Relaxed structures from a DFT study of a free-standing 0.61 nm diameter [001] nanowire of Al3Ti (I4/mmm); D022 structure, 16 atoms per repeat

They can include metastable forms, forms that only their symmetry keeps from distorting, and reference structures, such as a clean host or a free molecule. Many lattices were held, and may come from another functional.

A wire (12 Al and 4 Ti atoms), relaxed in PBEsol:
16
Lattice="8.5557 0 0 0 16.4 0 0 -8.2 14.2028" pbc="T F F"
Al 1.446 3.999 5.003
Al 6.571 4.014 4.99
Al 2.621 6.255 5.67
Al 5.395 6.266 5.677
Ti 4.013 3.731 5.984
Ti 8.285 5.725 6.282
Ti 8.276 2.987 6.707
Al 2.289 2.005 6.963
Al 5.717 1.991 6.973
Al 1.866 4.596 7.608
Al 6.146 4.592 7.603
Al 4.008 5.952 8.017
Ti 4.004 3.251 8.71
Al 8.281 4.981 8.973
Al 1.11 2.626 9.228
Al 6.897 2.63 9.235

A wire (12 Al and 4 Ti atoms), relaxed in PBEsol:
16
Lattice="8.5557 0 0 0 16.4 0 0 -8.2 14.2028" pbc="T F F"
Ti 4.278 4.293 5.36
Al 0 4.279 5.496
Al 2.144 5.932 5.453
Al 6.412 5.931 5.453
Al 2.139 2.702 5.705
Al 6.417 2.702 5.705
Ti 0 6.252 7.144
Ti 0 2.355 7.294
Al 4.278 2.492 7.28
Al 4.278 6.092 7.335
Al 2.139 4.596 7.596
Al 6.416 4.596 7.596
Al 2.134 2.45 8.931
Al 6.422 2.45 8.931
Al 0 4.332 9.091
Ti 4.278 4.144 9.252

A wire (12 Al and 4 Ti atoms), relaxed in r2SCAN:
16
Lattice="8.5557 0 0 0 16.4 0 0 -8.2 14.2028" pbc="T F F"
Al 1.466 4.034 5.006
Al 6.552 4.05 4.991
Al 2.641 6.262 5.667
Al 5.371 6.268 5.672
Ti 4.015 3.7 5.978
Ti 8.287 5.756 6.273
Ti 8.273 2.979 6.677
Al 2.27 2.006 6.999
Al 5.734 1.992 7.014
Al 1.867 4.593 7.603
Al 6.145 4.588 7.598
Al 4.008 5.918 7.987
Ti 4.004 3.247 8.745
Al 8.282 4.95 8.932
Al 1.091 2.626 9.236
Al 6.919 2.631 9.243

A wire (12 Al and 4 Ti atoms, net moment 2.9 μB), relaxed in r2SCAN:
16
Lattice="8.5557 0 0 0 16.4 0 0 -8.2 14.2028" pbc="T F F"
Al 1.454 4.061 5.02
Al 6.565 4.08 5.007
Al 2.65 6.291 5.615
Al 5.363 6.299 5.62
Ti 4.014 3.744 6.016
Ti 8.288 5.803 6.205
Ti 8.273 2.978 6.674
Al 2.255 2.008 7.021
Al 5.751 1.995 7.038
Al 1.85 4.607 7.61
Al 6.163 4.607 7.608
Al 4.007 5.864 7.921
Ti 4.003 3.179 8.768
Al 8.283 4.872 8.961
Al 1.099 2.603 9.265
Al 6.907 2.609 9.274
